Relaxed structures: I-42m Cu2CdSiTe4(001) on Ima2 Ba2In2O5(100)

1 cell of Cu2CdSiTe4(001) on 1 of Ba2In2O5(100), with [100] along [001]; the film is strained by −0.2% and −2.6% in the plane and +1.9% along its normal. The learned potential PET-MAD placed the film on the substrate, for up to three pairs of terminations. DFT then relaxed up to 6 Å on each side of the interface, with the rest of the substrate held and the rest of the film rigid, and the same atoms of each slab alone.

The interface (12 Ba, 4 Cd, 8 Cu, 12 In, 30 O, 4 Si and 16 Te atoms), relaxed in r2SCAN+rVV10:
86
Lattice="5.9602 0 0 0 6.109 0 0 0 64" pbc="T T F"
O 3.002 3.656 7.778
In 2.968 5.389 8.48
O 2.932 0.383 10.067
O 5.783 2.768 10.548
Ba 3.046 2.927 10.758
Ba 5.94 0.22 10.877
O 1.511 4.612 12.517
In 5.941 3.1 12.596
O 4.454 4.67 12.561
In 2.954 0.003 12.826
O 1.485 1.521 12.79
O 4.424 1.51 12.844
Ba 2.98 3.143 14.515
Ba 0 6.021 14.515
O 5.802 3.382 14.979
O 2.821 5.782 14.979
In 3.132 0.379 16.87
O 5.184 0.802 16.87
O 2.204 2.253 16.87
In 0.152 2.676 16.87
O 5.802 3.382 18.76
O 2.821 5.782 18.76
Ba 2.98 3.143 19.224
Ba 0 6.021 19.224
O 4.464 1.501 20.908
O 1.484 1.553 20.908
In 2.951 0 21.042
In 5.931 3.055 21.042
O 1.484 4.556 21.177
O 4.464 4.608 21.177
Ba 0 0.088 22.86
Ba 2.98 2.966 22.86
O 2.821 0.327 23.325
O 5.802 2.727 23.325
In 0.152 3.433 25.215
O 2.204 3.856 25.215
O 5.184 5.307 25.215
In 3.132 5.73 25.215
O 2.821 0.327 27.106
O 5.802 2.727 27.106
Ba 0 0.088 27.57
Ba 2.98 2.966 27.57
O 1.454 4.591 29.204
O 4.439 4.593 29.319
In 5.922 3.044 29.388
In 2.95 6.104 29.364
O 1.464 1.511 29.484
O 4.456 1.489 29.556
Ba 2.829 3.109 31.235
Ba 0.01 5.985 31.21
O 0.261 3.37 31.542
O 2.796 5.843 31.695
Cu 5.309 2.712 32.952
In 3.06 0.267 33.629
O 3.669 2.196 33.666
Te 0.876 1.5 34.985
Te 4.649 4.547 35.047
Cd 2.751 2.995 36.412
Si 5.709 0.036 36.706
Te 4.313 1.481 38.233
Te 1.211 4.697 38.188
Cu 2.752 0.043 39.617
Cu 5.732 3.095 39.591
Te 1.381 1.701 40.992
Te 4.133 4.5 40.993
Cd 5.732 0.05 42.609
Si 2.753 3.103 42.606
Te 4.121 1.698 44.222
Te 1.375 4.502 44.218
Cu 2.752 0.041 45.598
Cu 5.732 3.097 45.624
Te 1.153 1.446 47
Te 4.361 4.756 46.999
Si 5.734 0.049 48.612
Cd 2.752 3.105 48.616
Te 4.355 1.447 50.224
Te 1.141 4.753 50.229
Cu 2.752 0.043 51.63
Cu 5.732 3.095 51.605
Te 1.374 1.672 53
Te 4.132 4.523 53.001
Si 2.751 3.101 54.588
Cd 5.731 0.046 54.701
Cu 2.733 0.049 56.227
Te 1.236 4.27 56.247
Te 4.254 1.921 56.25

The strained slab of I-42m Cu2CdSiTe4(001) alone (4 Cd, 8 Cu, 4 Si and 16 Te atoms), relaxed in r2SCAN+rVV10:
32
Lattice="5.9602 0 0 0 6.109 0 0 0 34.56" pbc="T T F"
Te 1.255 1.232 6.628
Cu 5.697 3.095 6.632
Te 4.195 4.971 6.629
Cd 2.729 3.097 8.202
Si 5.709 0.043 8.303
Te 4.329 1.47 9.892
Te 1.128 4.725 9.892
Cu 2.729 0.043 11.287
Cu 5.708 3.096 11.261
Te 1.357 1.702 12.663
Te 4.11 4.501 12.664
Cd 5.709 0.051 14.28
Si 2.73 3.103 14.276
Te 4.097 1.699 15.893
Te 1.352 4.502 15.888
Cu 2.728 0.041 17.268
Cu 5.709 3.097 17.294
Te 1.13 1.446 18.671
Te 4.338 4.756 18.67
Si 5.71 0.049 20.283
Cd 2.729 3.105 20.287
Te 4.332 1.447 21.895
Te 1.117 4.753 21.899
Cu 2.729 0.043 23.301
Cu 5.708 3.096 23.275
Te 1.35 1.672 24.671
Te 4.109 4.524 24.671
Si 2.728 3.101 26.259
Cd 5.707 0.046 26.372
Cu 2.709 0.05 27.898
Te 4.23 1.921 27.921
Te 1.212 4.27 27.918
